Relaxed structures from a DFT study of one Sn atom on free-standing graphene with a single C vacancy

They can include metastable forms and reference structures, such as a clean host or a free molecule. Learned potentials proposed many of the starting structures, and made any amorphous part.

A slab (C71Sn), relaxed in r2SCAN+rVV10:
72
Lattice="14.7285 0 0 -7.3642 12.7552 0 0 0 14" pbc="T T F"
C -1.229 6.379 5.84
C 1.227 6.379 5.84
C -1.229 7.795 5.792
C 1.226 7.795 5.793
C -2.456 8.503 5.836
C -0.002 8.504 5.775
C 2.453 8.503 5.836
C -0.002 9.921 5.787
C -1.228 10.63 5.831
C 1.225 10.63 5.831
C 7.363 0.002 5.875
C 7.363 1.417 5.917
C 7.363 4.252 5.945
C -2.457 5.671 5.888
C -0.001 5.671 5.889
C 2.455 5.672 5.889
C 4.908 5.67 5.926
C 9.818 5.669 5.925
C 3.682 6.378 5.885
C 11.044 6.377 5.885
C -3.682 7.793 5.886
C 3.68 7.793 5.886
C -2.456 9.921 5.88
C 2.452 9.921 5.88
C -1.227 12.047 5.878
C 1.224 12.047 5.878
C 4.916 -0.001 5.997
C 9.81 -0.001 5.996
C 4.907 1.415 6.041
C 9.82 1.414 6.038
C 6.132 2.124 5.958
C 8.594 2.124 5.956
C 3.677 3.544 6.046
C 6.134 3.542 5.959
C 8.592 3.542 5.957
C 11.049 3.543 6.043
C 4.905 4.25 5.963
C 9.821 4.249 5.961
C -2.459 4.26 6.004
C 2.457 4.261 6.007
C 7.363 5.671 5.961
C 6.136 6.382 5.964
C 8.59 6.382 5.963
C 6.134 7.798 6.046
C 8.592 7.798 6.046
C -4.906 8.498 6.003
C 4.903 8.497 6.003
C -3.674 10.624 6.046
C 3.67 10.624 6.047
C -1.235 3.565 6.144
C 1.233 3.565 6.145
C -0.002 4.265 6.055
C -4.896 9.905 6.138
C 4.893 9.905 6.139
C -3.662 12.043 6.136
C 3.66 12.042 6.136
C 3.671 2.121 6.171
C 11.056 2.12 6.168
C 7.363 8.515 6.173
C 2.467 1.425 6.452
C 12.26 1.424 6.451
C -1.233 2.19 6.5
C 1.231 2.19 6.5
C 7.363 9.906 6.451
C -6.086 10.594 6.493
C 6.082 10.593 6.497
C -4.854 12.728 6.492
C 4.851 12.727 6.496
C -5.966 11.948 6.849
C 0 1.617 6.858
C 5.963 11.946 6.855
Sn -7.364 12.753 8.225

A slab (C71Sn), relaxed in r2SCAN+rVV10:
72
Lattice="14.7285 0 0 -7.3642 12.7552 0 0 0 14" pbc="T T F"
C 4.913 0.022 5.913
C 2.47 0.073 5.948
C 4.951 1.439 5.88
C 2.54 1.469 5.866
C 6.171 2.143 5.919
C 3.745 2.164 5.854
C 3.721 3.57 5.875
C 6.166 3.561 5.943
C 2.474 4.246 5.905
C 4.941 4.276 5.913
C 2.453 5.659 5.924
C 3.678 6.374 5.943
C -1.238 12.052 5.935
C 7.358 0.001 5.955
C 7.386 1.421 5.97
C 1.299 2.106 5.955
C 1.254 3.521 5.957
C 0.011 4.2 6.027
C 7.388 4.267 6.019
C -0.01 5.629 6.005
C 4.922 5.688 5.959
C -1.237 6.353 6.05
C 1.212 6.351 5.953
C 6.145 6.4 6.043
C -1.255 7.78 6.022
C 1.198 7.771 5.958
C 3.66 7.785 5.985
C -0.03 8.488 5.976
C 2.422 8.482 5.976
C -2.495 9.934 6.009
C -0.036 9.909 5.963
C 2.408 9.895 6.022
C -1.26 10.632 5.962
C 1.191 10.614 5.981
C -3.723 10.667 6.028
C 1.207 12.035 5.993
C -3.69 12.083 5.958
C 0.184 1.251 6.119
C 9.829 1.401 6.133
C 8.614 2.123 6.052
C -1.185 3.437 6.125
C 8.612 3.546 6.067
C 9.838 4.246 6.118
C 12.305 4.191 6.147
C -2.45 5.636 6.11
C 7.376 5.687 6.062
C 9.823 5.673 6.122
C -3.683 6.379 6.124
C 8.595 6.4 6.114
C -3.71 7.817 6.11
C 6.126 7.814 6.124
C -2.482 8.509 6.052
C 4.881 8.495 6.078
C 9.781 8.563 6.145
C -4.981 10.013 6.123
C 3.626 10.598 6.145
C -6.192 12.289 6.094
C 2.432 12.737 6.085
C 13.567 1.962 6.194
C 11.073 2.091 6.219
C 11.067 3.513 6.162
C 8.575 7.83 6.156
C 7.346 8.546 6.211
C 4.849 9.898 6.198
C 8.481 10.771 6.189
C 3.633 12.007 6.201
C 12.29 1.351 6.345
C 7.312 9.969 6.34
C 6.037 10.609 6.49
C 4.843 12.68 6.492
C 5.964 11.946 6.869
Sn 0.168 0.087 8.146
